Relaxed point defects in SrLaNi8B2 (P6/mmm)

Each is one defect in a periodic cell, named by the atoms that it adds and removes. Nearby atoms may have rearranged, and its site needn't be the most stable one. Unless it was free, the lattice is the bulk crystal's, which may come from another functional.

One interstitial Ga atom (B12GaLa6Ni48Sr6), relaxed in r2SCAN with the lattice free:
73
Lattice="7.757 4.4264 0 0 8.8528 0 -0.0001 0 13.6901" pbc="T T T"
Sr 2.566 4.382 0.009
Sr 5.167 8.809 0.009
Ni 5.199 4.377 1.332
Ni 1.3 6.604 1.298
Ni 2.533 8.803 1.332
Ni 7.745 8.837 1.349
Ni 6.433 11.03 1.298
Ni 1.27 2.151 1.35
Ni 3.872 6.574 1.357
Ni 6.462 6.578 1.35
Ni 3.861 11.001 1.357
Ni 2.345 1.386 3.413
La 3.027 4.175 3.413
Ni 1.067 5.482 3.413
Ni 5.387 5.812 3.413
Ni 2.501 7.344 3.413
Ga 7.745 7.411 3.413
La 4.705 8.601 3.413
Ni 6.666 9.908 3.413
Ni 5.232 11.771 3.413
La 7.745 13.029 3.413
Ni 1.27 2.151 5.476
Ni 5.199 4.377 5.494
Ni 1.299 6.604 5.528
Ni 3.872 6.574 5.47
Ni 6.462 6.578 5.476
Ni 2.533 8.803 5.494
Ni 7.745 8.837 5.477
Ni 3.861 11.001 5.47
Ni 6.433 11.03 5.528
Sr 2.566 4.382 6.817
Sr 5.167 8.809 6.817
B 5.157 5.865 6.86
B 2.593 7.336 6.875
B 7.745 7.347 6.864
B 2.575 10.291 6.86
B 7.745 10.309 6.88
B 5.139 11.762 6.875
Sr 7.745 13.246 6.878
Ni 1.28 2.185 8.231
Ni 5.145 4.392 8.24
Ni 1.291 6.601 8.247
Ni 3.871 6.598 8.245
Ni 6.452 6.611 8.231
Ni 2.587 8.818 8.24
Ni 7.745 8.818 8.236
Ni 3.862 11.024 8.245
Ni 6.442 11.028 8.247
La 2.561 4.392 10.258
Ni 5.156 5.854 10.258
Ni 7.745 7.339 10.258
Ni 2.579 7.362 10.258
La 5.171 8.818 10.258
Ni 2.576 10.28 10.258
Ni 7.745 10.311 10.258
Ni 5.153 11.788 10.258
La 7.745 13.251 10.258
Ni 1.28 2.185 12.286
Ni 5.145 4.392 12.277
Ni 1.291 6.601 12.269
Ni 3.871 6.598 12.271
Ni 6.452 6.611 12.286
Ni 2.587 8.818 12.277
Ni 7.745 8.818 12.281
Ni 3.862 11.024 12.271
Ni 6.442 11.028 12.269
B 2.593 7.336 13.641
B 7.745 10.309 13.636
B 5.139 11.762 13.641
Sr 7.745 13.246 13.638
B 5.157 5.865 13.656
B 7.745 7.347 13.653
B 2.575 10.291 13.656
